Relaxed structures: F-43m CdSe(110) on Fm-3m ZrO2(110)

2 cells of CdSe(110) on 3 of ZrO2(110), with [001] along [1-1-2]; the film is strained by +1.8% and +1.8% in the plane and −1.7% along its normal. The learned potential PET-MAD placed the film on the substrate, for up to three pairs of terminations. DFT then relaxed up to 6 Å on each side of the interface, with the rest of the substrate held and the rest of the film rigid, and the same atoms of each slab alone.

The interface (22 Cd, 66 O, 22 Se and 33 Zr atoms), relaxed in r2SCAN+rVV10:
143
Lattice="3.5926 5.0807 0 -7.1852 5.0807 0 0 0 56" pbc="T T F"
O -5.389 3.863 7.357
O -1.797 3.863 7.357
O 1.796 3.863 7.357
O -5.389 6.308 7.357
O -1.796 6.308 7.357
O 1.797 6.308 7.357
Zr -3.592 5.079 7.62
Zr 0.001 5.079 7.62
Zr -3.592 10.16 7.62
Zr -1.795 2.539 9.011
Zr -5.387 7.62 9.011
Zr -1.795 7.62 9.011
O 0.001 1.272 9.194
O -3.591 3.796 9.193
O 0.002 3.796 9.193
O -3.592 6.353 9.194
O 0.001 6.353 9.194
O -3.591 8.877 9.193
O -1.796 1.271 10.987
O -5.389 3.819 10.988
O -1.796 3.819 10.988
O 1.797 3.819 10.988
O -5.388 6.352 10.987
O -1.796 6.352 10.987
Zr 0 0 11.061
Zr -3.593 5.081 11.061
Zr 0 5.081 11.061
O 0 1.27 12.776
Zr -1.796 2.54 12.776
Zr 1.796 2.54 12.776
O -3.593 3.81 12.776
O 0 3.81 12.776
O -3.593 6.351 12.776
O 0 6.351 12.776
Zr -1.796 7.621 12.776
O -3.593 8.891 12.776
Zr 0 0 14.572
O -1.796 1.27 14.572
O -5.389 3.811 14.572
O -1.796 3.811 14.572
O 1.796 3.81 14.572
Zr -3.593 5.081 14.572
Zr 0 5.081 14.572
O -5.389 6.351 14.572
O -1.796 6.351 14.572
O 0 1.27 16.369
Zr -1.796 2.54 16.369
Zr 1.796 2.54 16.369
O -3.593 3.81 16.369
O 0 3.81 16.369
O -3.593 6.351 16.369
O 0 6.351 16.369
Zr -1.796 7.621 16.369
O -3.593 8.891 16.369
Zr 0 0 18.165
O -1.796 1.27 18.165
O -5.389 3.811 18.165
O -1.796 3.811 18.165
O 1.796 3.81 18.165
Zr -3.593 5.081 18.165
Zr 0 5.081 18.165
O -5.389 6.351 18.165
O -1.796 6.351 18.165
O 0 1.27 19.961
Zr -1.796 2.54 19.961
Zr 1.796 2.54 19.961
O -3.593 3.81 19.961
O 0 3.81 19.961
O -3.593 6.351 19.961
O 0 6.351 19.961
Zr -1.796 7.621 19.961
O -3.593 8.891 19.961
O -1.766 3.622 21.74
Zr -0.013 5.036 21.718
Zr -3.599 5.056 21.691
O -5.383 6.148 21.672
Zr -3.583 10.149 21.723
O 1.81 3.61 21.802
O -1.802 6.168 21.779
O 1.794 6.155 21.798
O -1.841 8.705 21.791
O -3.547 3.896 23.472
O -0.023 3.936 23.545
O 0.112 1.385 23.552
O -3.676 6.442 23.57
O -0.032 6.489 23.625
O -3.617 9.001 23.64
Zr -1.758 2.569 23.7
Zr 1.768 2.614 23.69
Zr -1.814 7.635 23.66
Zr -3.571 5.039 25.136
Zr -0.009 5.177 25.238
O -5.245 3.77 25.32
Zr -7.153 5.116 25.267
O 1.894 6.219 25.25
O -1.832 3.82 25.364
O 1.622 3.751 25.427
O -1.905 6.305 25.393
O -5.399 6.259 25.617
Cd 1.538 2.606 27.37
Cd -1.784 7.37 27.43
Se 0.104 5.733 27.941
Se -3.54 9.17 27.861
Se -3.318 5.064 29.16
Cd -2.35 2.568 29.348
Se 0.289 2.365 29.609
Cd -5.8 5.048 29.987
Cd -2.327 6.126 31.435
Cd 1.244 3.903 31.581
Se 0.32 6.368 31.574
Se -3.31 8.626 31.773
Cd -2.325 2.516 33.699
Se 0.347 2.484 33.699
Se -3.246 5.024 33.699
Cd -5.917 5.057 33.699
Cd 1.268 3.786 35.824
Cd -2.325 6.327 35.824
Se 0.347 6.295 35.824
Se -3.246 8.835 35.824
Cd -2.325 2.516 37.949
Se 0.347 2.484 37.949
Se -3.246 5.024 37.949
Cd -5.917 5.057 37.949
Cd 1.268 3.786 40.074
Cd -2.325 6.327 40.074
Se 0.347 6.295 40.073
Se -3.246 8.835 40.073
Cd -2.325 2.516 42.198
Se 0.347 2.484 42.198
Se -3.246 5.024 42.198
Cd -5.917 5.057 42.198
Cd 1.298 3.812 44.27
Cd -2.295 6.353 44.27
Se 0.377 6.323 44.351
Se -3.216 8.863 44.351
Se 0.372 2.499 46.406
Se -3.221 5.04 46.406
Cd -2.297 2.535 46.544
Cd -5.889 5.075 46.544
Cd 1.562 4.173 48.014
Cd -2.03 6.713 48.014
Se 0.451 6.413 48.717
Se -3.141 8.954 48.717

The strained slab of F-43m CdSe(110) alone (22 Cd and 22 Se atoms), relaxed in r2SCAN+rVV10:
44
Lattice="3.5926 5.0807 0 -7.1852 5.0807 0 0 0 34.56" pbc="T T F"
Se 0.441 6.366 6.515
Se -3.154 8.905 6.515
Cd 1.553 4.128 7.218
Cd -2.038 6.67 7.22
Cd -2.305 2.492 8.684
Cd -5.897 5.032 8.684
Se 0.362 2.456 8.824
Se -3.23 4.995 8.825
Se 0.364 6.28 10.87
Se -3.228 8.82 10.872
Cd 1.287 3.771 10.959
Cd -2.306 6.31 10.958
Se 0.334 2.439 13.028
Cd -2.338 2.471 13.028
Cd -5.93 5.012 13.028
Se -3.259 4.98 13.028
Cd 1.255 3.742 15.152
Se 0.334 6.25 15.152
Cd -2.338 6.282 15.152
Se -3.259 8.79 15.152
Se 0.334 2.439 17.277
Cd -2.338 2.471 17.277
Cd -5.93 5.012 17.277
Se -3.259 4.98 17.277
Cd 1.255 3.742 19.402
Se 0.334 6.25 19.402
Cd -2.338 6.282 19.402
Se -3.259 8.79 19.402
Se 0.334 2.439 21.526
Cd -2.338 2.471 21.527
Cd -5.93 5.012 21.527
Se -3.259 4.98 21.526
Cd 1.285 3.767 23.598
Cd -2.307 6.308 23.598
Se 0.364 6.278 23.679
Se -3.228 8.819 23.679
Se 0.359 2.455 25.735
Se -3.234 4.995 25.735
Cd -2.31 2.49 25.873
Cd -5.902 5.031 25.873
Cd 1.549 4.128 27.342
Cd -2.043 6.668 27.342
Se 0.438 6.368 28.045
Se -3.154 8.909 28.045
